Relaxed surfaces of Li2Si7As6 (C2/m)

Miller indices refer to the conventional cell with roughly a = 26.0 Å, b = 3.6 Å, c = 17.6 Å, beta = 127.7°. A slab's termination, or an adsorbate's site, needn't be the most stable one. Unless it was free, the lattice is the bulk crystal's, which may come from another functional.

A (001) slab (12 As, 4 Li and 14 Si atoms), relaxed in r2SCAN+rVV10 with the first 12 atoms held:
30
Lattice="3.6392 0 0 -1.8196 13.0431 0 0 0 26.0612" pbc="T T F"
Si 0 5.423 10.422
Si 1.82 11.716 10.399
Li 0 1.828 11.203
Si 0 8.999 11.605
Si 0 6.756 12.362
As 1.82 10.317 12.365
As 0 2.726 13.696
Si 1.82 6.287 13.699
Si 1.82 4.044 14.456
Li 1.82 11.215 14.859
Si 1.82 7.62 15.639
Si 0 1.327 15.663
As 0 2.71 6.969
As 1.82 6.165 7.081
Si 1.82 3.849 7.817
Li 0 0.461 8.101
Si 0 6.759 8.468
As 1.82 10.309 8.459
Si 0 8.994 9.218
As 1.82 0.127 10.205
As 1.82 3.928 10.252
As 0 9.115 15.809
As 0 12.916 15.856
Si 1.82 4.049 16.844
As 0 2.735 17.602
Si 1.82 6.284 17.593
Li 1.82 12.582 17.96
Si 0 9.194 18.244
As 0 6.879 18.98
As 1.82 10.333 19.092

A (111) slab (48 As, 16 Li and 56 Si atoms), relaxed in r2SCAN+rVV10 with the first 48 atoms held:
120
Lattice="13.1694 0 0 -3.0659 14.5898 0 0 0 27.3309" pbc="T T F"
Si 2.739 6.903 11.172
Si 4.945 7.695 11.206
As 9.026 9.264 11.23
Si 5.686 2.211 11.395
As 2.298 11.221 11.461
As 6.392 12.696 11.522
Li -1.581 8.82 11.777
Si 4.365 0.328 11.898
Si 7.907 1.609 11.949
Si 2.748 4.67 12.003
Si 6.29 5.952 12.054
Li 9.17 12.05 12.176
As 1.198 8.174 12.43
As 5.291 9.648 12.491
Si 4.969 4.069 12.558
As -1.436 11.605 12.723
Si 2.645 13.174 12.747
Li 9.85 5.393 12.792
Si 4.851 13.966 12.781
Si -0.194 6.299 12.92
As 12.022 0.424 13.002
Si 7.579 9.096 13.037
As 2.623 0.722 13.453
As 8.961 3.013 13.544
As 1.192 4.523 13.787
As 7.53 6.814 13.878
As 11.3 7.111 14.329
Si -0.492 13.03 14.294
Si 10.346 1.237 14.411
Li 0.302 2.142 14.539
Si 2.236 8.159 14.55
Si 4.442 8.951 14.584
As 8.523 10.52 14.608
Si 5.183 3.467 14.773
As 1.795 12.477 14.84
As 5.889 13.951 14.901
Li -2.084 10.075 15.155
Si 3.862 1.584 15.277
Si 7.404 2.865 15.328
Si 2.245 5.926 15.382
Si 5.787 7.207 15.433
Li 8.668 13.306 15.554
As 0.695 9.43 15.809
Si 4.466 5.325 15.936
As 4.788 10.904 15.87
As -1.939 12.861 16.101
Si 2.142 14.43 16.125
Si 7.414 0.632 16.159
As 2.161 3.794 6.668
As 7.474 5.653 6.789
As -0.171 4.196 7.364
Si 6.262 0.822 7.544
As 2.808 10.397 7.57
As 9.237 6.983 7.801
As 6.77 11.541 7.781
Si 3.356 5.492 7.923
Si 0.955 11.726 7.861
Si 5.526 6.365 7.992
Si 7.269 13.76 7.996
Li -0.111 1.822 8.324
Si 8.375 0.312 8.604
Li 0.852 9.09 8.647
Si 1.805 13.765 8.591
Si 3.335 3.34 8.772
Si 6.73 4.595 8.882
As 1.791 6.818 9.034
As -0.932 10.839 8.989
Si 5.571 2.53 9.056
As 5.799 8.414 9.108
Li 9.264 11.364 9.095
Si 3.133 11.905 9.334
As 9.228 14.121 9.297
Si 5.406 12.601 9.369
Li 10.188 4.471 9.463
Si 0.359 4.986 9.496
Si 8.039 7.759 9.69
As 9.402 1.821 10.149
As 0.014 14.199 10.101
As 1.7 3.24 10.476
As 8.049 5.52 10.615
As 11.852 5.862 10.903
Si -0.002 11.919 10.881
Si 10.785 0.068 11.028
Li 0.854 0.89 11.357
Li 9.298 6.646 15.974
Si -0.632 7.467 16.303
As 11.47 1.673 16.428
Si 7.088 10.206 16.449
As 2.103 2.015 16.716
As 8.453 4.296 16.855
As 0.751 5.714 17.182
As 7.072 7.927 17.23
Si -0.952 14.366 17.641
Si 9.793 2.549 17.835
Li -0.036 3.065 17.868
As 11.028 8.005 18.034
Si 1.681 9.524 17.962
Si 3.953 10.221 17.997
Li -2.177 10.761 18.236
As 1.288 13.711 18.223
As 8.361 0.718 18.297
Si 4.581 5.006 18.275
As 8.019 11.286 18.342
Si 3.422 2.94 18.449
Si 6.818 4.196 18.559
Si 1.777 7.223 18.727
Si 5.282 8.36 18.74
Li 6.235 13.036 18.684
Li 10.263 5.714 19.007
Si 4.627 1.171 19.339
Si -0.183 8.366 19.334
Si 6.797 2.043 19.408
As 0.916 0.553 19.53
Si 6.132 10.399 19.47
As 0.317 10.585 19.55
Si 3.891 6.713 19.787
As 4.279 11.728 19.761
As 10.323 3.34 19.967
As 2.679 1.883 20.542
As 7.992 3.741 20.663

A (111) slab (48 As, 16 Li and 56 Si atoms), relaxed in r2SCAN+rVV10 with the first 48 atoms held:
120
Lattice="13.1694 0 0 -3.0659 14.5898 0 0 0 27.3309" pbc="T T F"
Si 2.739 6.903 11.172
Si 4.945 7.695 11.206
As 9.026 9.264 11.23
Si 5.686 2.211 11.395
As 2.298 11.221 11.461
As 6.392 12.696 11.522
Li -1.581 8.82 11.777
Si 4.365 0.328 11.898
Si 7.907 1.609 11.949
Si 2.748 4.67 12.003
Si 6.29 5.952 12.054
Li 9.17 12.05 12.176
As 1.198 8.174 12.43
As 5.291 9.648 12.491
Si 4.969 4.069 12.558
As -1.436 11.605 12.723
Si 2.645 13.174 12.747
Li 9.85 5.393 12.792
Si 4.851 13.966 12.781
Si -0.194 6.299 12.92
As 12.022 0.424 13.002
Si 7.579 9.096 13.037
As 2.623 0.722 13.453
As 8.961 3.013 13.544
As 1.192 4.523 13.787
As 7.53 6.814 13.878
As 11.3 7.111 14.329
Si -0.492 13.03 14.294
Si 10.346 1.237 14.411
Li 0.302 2.142 14.539
Si 2.236 8.159 14.55
Si 4.442 8.951 14.584
As 8.523 10.52 14.608
Si 5.183 3.467 14.773
As 1.795 12.477 14.84
As 5.889 13.951 14.901
Li -2.084 10.075 15.155
Si 3.862 1.584 15.277
Si 7.404 2.865 15.328
Si 2.245 5.926 15.382
Si 5.787 7.207 15.433
Li 8.668 13.306 15.554
As 0.695 9.43 15.809
Si 4.466 5.325 15.936
As 4.788 10.904 15.87
As -1.939 12.861 16.101
Si 2.142 14.43 16.125
Si 7.414 0.632 16.159
As 2.112 3.881 6.67
As 7.487 5.744 6.789
As -0.218 4.206 7.45
As 9.032 7.455 7.601
Si 6.273 0.779 7.716
As 2.823 10.274 7.66
As 6.754 11.5 7.767
Si 0.959 11.595 7.883
Si 3.315 5.553 7.955
Si 5.507 6.375 8.035
Si 7.28 13.713 8.004
Li 11.337 6.359 8.248
Li 12.41 1.948 8.49
Si 1.78 13.68 8.589
Si 8.406 0.286 8.66
Si 3.324 3.385 8.751
Si 6.808 4.648 8.864
As -0.915 10.739 9.036
Si 5.577 2.61 9.05
As 1.697 6.81 9.072
As 5.795 8.43 9.137
Li 9.187 11.273 9.115
Si 3.16 11.869 9.336
As 9.226 14.089 9.31
Li 1.14 9.257 9.393
Si 5.421 12.569 9.377
Si 0.362 4.907 9.602
Si 8.042 7.753 9.696
As 0.014 14.183 10.093
As 9.418 1.842 10.156
As 1.754 3.181 10.495
As 8.096 5.521 10.629
Si -0.013 11.915 10.883
Si 10.771 0.064 11.032
As 11.803 5.673 10.976
Li 0.851 0.848 11.335
Li 9.301 6.688 15.996
Si -0.618 7.471 16.299
As 11.519 1.863 16.355
Si 7.1 10.211 16.447
As 2.057 2.015 16.702
As 8.398 4.355 16.836
As 0.735 5.693 17.175
As 7.073 7.942 17.238
Si -0.955 14.372 17.635
Si 9.79 2.629 17.728
Li 5.947 12.868 17.938
As 11.03 8.037 18.021
Si 1.666 9.557 17.954
Si 3.927 10.257 17.995
Li -2.1 10.852 18.216
As 1.291 13.696 18.194
As 8.456 0.726 18.259
Si 4.576 4.926 18.281
As 8.002 11.386 18.295
Si 3.345 2.888 18.467
Si 6.829 4.15 18.58
Si 1.746 7.249 18.671
Si 5.306 8.446 18.742
Li 10.912 5.588 18.841
Li 11.985 1.176 19.083
Si 4.646 1.16 19.296
Si -0.194 8.412 19.327
Si 6.837 1.983 19.376
Si 6.127 10.53 19.448
Si 3.88 6.756 19.615
As 0.332 10.626 19.564
As 1.12 0.081 19.73
As 4.263 11.851 19.671
As 10.371 3.329 19.881
As 2.666 1.791 20.541
As 8.04 3.655 20.661

A (311) slab (48 As, 16 Li and 56 Si atoms), relaxed in r2SCAN+rVV10 with the first 44 atoms held:
120
Lattice="14.1393 0 0 -5.6655 15.5928 0 0 0 25.9574" pbc="T T F"
Si 12.79 1.791 10.904
As 4.6 6.975 10.903
As -0.692 14.531 10.986
Li 8.587 1.735 11.178
Si 0.613 7.118 11.171
Si 0.707 10.959 11.362
As 7.919 4.732 11.466
As 6.31 11.396 11.547
Si -0.618 5.17 11.652
Si -0.523 9.01 11.842
Li 5.642 14.394 11.835
As 0.781 1.598 12.027
As 9.63 9.153 12.11
Si 1.439 14.338 12.109
As 10.974 1.682 12.346
Si 5.89 5.51 12.322
Si 2.681 6.871 12.294
Si -4.006 12.958 12.515
As 11.431 5.545 12.697
As 4.594 3.558 12.772
Si -1.951 14.013 12.918
Si 0.636 3.729 13.039
Li 8.801 6.8 13.004
Li 4.023 10.941 12.954
As 8.23 14.183 13.185
As 1.393 12.196 13.26
Si 2.691 4.783 13.442
As 7.516 0.466 13.611
Si 6.934 12.232 13.636
Si 10.143 10.871 13.663
Si 11.385 3.403 13.849
As 3.195 8.588 13.847
As 3.569 0.551 13.931
Li 7.182 3.348 14.123
Si -0.792 8.731 14.115
Si -0.698 12.572 14.306
As 6.514 6.345 14.411
As 4.905 13.009 14.491
Si -2.023 6.783 14.596
Li 9.903 0.414 14.779
Si -1.928 10.623 14.786
As -0.624 3.211 14.971
Si 5.7 0.358 15.053
As 8.225 10.766 15.054
As -1.477 9.481 6.268
Si 6.519 2.996 7.334
As 4.383 9.591 7.463
Li 6.76 7.953 7.675
Si 0.213 10.372 7.737
Si 2.09 5.24 7.822
As 4.756 11.851 7.941
As 8.917 3.147 7.994
As 6.018 5.349 7.99
Si -3.408 9.85 8.015
As 0.695 12.695 7.97
Si 0.375 1.257 8.289
Si -0.817 8.278 8.256
As 8.291 10.085 8.257
Si 2.194 9.206 8.373
As 2.394 0.264 8.644
Li 9.946 0.793 8.702
Si 0.698 3.533 8.757
Si 1.144 7.125 8.839
As 12.546 0.243 9.136
As 11.198 7.74 9.1
Si 2.809 12.46 9.211
Li 7.201 13.019 9.182
Si 4.013 5.232 9.268
Si 7.29 3.93 9.446
As 5.963 1.961 9.535
Li 10.17 5.079 9.469
Si -2.59 11.326 9.672
As -1.401 3.951 9.79
Si -0.533 12.404 9.971
Si 2.076 2.081 10.096
As -4.447 12.653 10.242
Li 5.138 9.483 10.287
Si 4.141 3.167 10.447
As 2.699 10.396 10.377
Si 8.415 10.657 10.585
As 3.255 14.344 10.556
Si -2.58 9.284 10.844
Si 1.265 8.458 15.113
As 9.569 3.398 15.402
Si 4.409 7.084 15.373
Si 8.683 14.574 15.51
As 10.125 7.345 15.58
As 3.131 5.088 15.715
Li 7.686 8.258 15.671
Si 2.274 0.068 15.861
Si -0.782 5.337 15.986
As 0.086 13.79 16.167
Si 1.275 6.416 16.285
As 12.526 0.188 16.422
Li 2.654 12.663 16.488
Si 5.534 13.812 16.511
Si 10.016 5.281 16.747
Si 8.811 12.509 16.69
As 5.943 1.906 16.821
Li 5.623 4.722 16.776
As 1.626 10.001 16.858
Si -2.46 10.616 17.119
Si -2.013 14.208 17.2
Li 8.543 1.356 17.255
As 1.957 1.884 17.314
Si 10.63 8.535 17.585
Si 3.976 0.891 17.668
As 4.533 7.656 17.7
Si -0.498 9.463 17.702
Si 2.093 7.891 17.942
As 12.129 5.046 17.988
As 8.069 5.89 18.017
As 6.806 12.393 17.968
As 3.907 14.594 17.963
Si -3.406 12.501 18.136
Si -1.529 7.369 18.22
Li 6.064 9.788 18.283
As 8.441 8.15 18.494
Si 6.305 14.745 18.623
As 0.162 8.26 19.689
